Relaxed structures: R-3m Ba3V2O8(0001) on P-3m1 La2O3(0001)

3 cells of Ba3V2O8(0001) on 7 of La2O3(0001), with [1-100] along [5-4-10]; the film is strained by +4.2% and +4.2% in the plane and −2.5% along its normal. The learned potential PET-MAD placed the film on the substrate, for up to three pairs of terminations. DFT then relaxed up to 6 Å on each side of the interface, with the rest of the substrate held and the rest of the film rigid, and the same atoms of each slab alone.

The strained slab of R-3m Ba3V2O8(0001) alone (27 Ba, 72 O and 18 V atoms), relaxed in r2SCAN+rVV10:
117
Lattice="-1.9621 10.1951 0 -7.8482 -6.7967 0 0 0 32" pbc="T T F"
Ba -8.469 -3.343 6.533
Ba -2.584 -2.213 6.534
Ba -6.509 2.319 6.532
O -8.165 4.466 6.85
O -4.241 -0.066 6.851
O -2.281 5.599 6.853
O -3.872 2.708 7.046
O -1.907 8.373 7.047
O -5.833 -2.956 7.051
O -7.527 -0.143 7.082
O -1.64 0.994 7.087
O -5.565 5.523 7.088
V -5.247 -4.49 7.555
V -3.284 1.176 7.554
V -1.321 6.84 7.553
O -2.707 -2.226 8.941
O -6.632 2.302 8.941
O -0.747 3.438 8.941
Ba -7.722 -6.651 9.004
Ba -5.763 -0.983 9.004
Ba -3.798 4.676 9.004
O -5.432 -4.645 9.238
O -3.469 1.026 9.238
O -1.502 6.69 9.238
V -2.64 -2.199 10.642
V -6.564 2.332 10.642
V -0.678 3.464 10.642
O -8.016 -4.887 11.173
O -7.437 -2.115 11.174
O -4.24 -1.866 11.175
O -1.551 -0.982 11.174
O -6.054 0.777 11.173
O -8.164 2.665 11.175
O -5.475 3.549 11.174
O -2.277 3.798 11.175
O -4.092 6.441 11.173
Ba -5.256 -4.467 11.78
Ba -3.294 1.197 11.78
Ba -1.332 6.861 11.78
Ba -5.91 -1.066 13.291
Ba -0.024 0.067 13.291
Ba -3.948 4.598 13.291
O -6.927 -3.679 13.897
O -3.143 -0.647 13.895
O -7.659 1.117 13.899
O -4.965 1.985 13.897
O -1.773 2.249 13.899
O -7.068 3.884 13.895
O -1.181 5.017 13.895
O -5.697 6.78 13.899
O -3.003 7.649 13.897
V -2.64 -2.201 14.45
V -6.564 2.33 14.45
V -0.677 3.463 14.45
O -5.913 -1.066 15.847
O -0.027 0.067 15.847
O -3.951 4.598 15.847
Ba -5.254 -4.468 15.995
Ba -3.292 1.196 15.995
Ba -1.33 6.86 15.995
O -2.64 -2.199 16.144
O -6.564 2.332 16.144
O -0.678 3.465 16.144
V -5.911 -1.068 17.542
V -0.024 0.065 17.542
V -3.948 4.596 17.542
O -6.783 -5.513 18.096
O -5.4 -2.622 18.095
O -7.51 -0.734 18.097
O -4.821 0.15 18.096
O -1.623 0.399 18.097
O -9.324 1.91 18.095
O -3.438 3.042 18.095
O -5.548 4.93 18.097
O -2.859 5.814 18.096
Ba -2.64 -2.201 18.702
Ba -6.564 2.33 18.702
Ba -0.678 3.463 18.702
Ba -5.256 -4.464 20.213
Ba -3.294 1.2 20.213
Ba -1.332 6.864 20.213
O -7.005 -2.282 20.821
O -4.311 -1.413 20.819
O -6.413 0.486 20.816
O -0.527 1.619 20.816
O -8.236 3.118 20.819
O -5.043 3.382 20.821
O -2.349 4.251 20.819
O -4.451 6.15 20.816
O -3.081 9.046 20.821
V -5.91 -1.068 21.35
V -0.024 0.065 21.35
V -3.948 4.596 21.35
O -5.264 -4.485 22.739
O -3.302 1.179 22.739
O -1.34 6.842 22.739
Ba -2.635 -2.194 22.995
O -5.913 -1.071 23.049
O -0.027 0.062 23.049
Ba -6.559 2.337 22.995
Ba -0.672 3.47 22.995
O -3.951 4.593 23.049
V -5.257 -4.47 24.437
V -3.295 1.194 24.437
V -1.333 6.858 24.437
O -6.867 -4.252 24.988
O -4.265 -3.179 24.978
O -8.56 -1.438 24.997
O -2.674 -0.305 24.997
O -8.189 1.353 24.978
O -4.905 1.412 24.988
O -2.303 2.485 24.978
O -6.598 4.226 24.997
O -2.943 7.076 24.988
Ba -5.904 -1.071 25.471
Ba -0.018 0.062 25.471
Ba -3.942 4.593 25.471
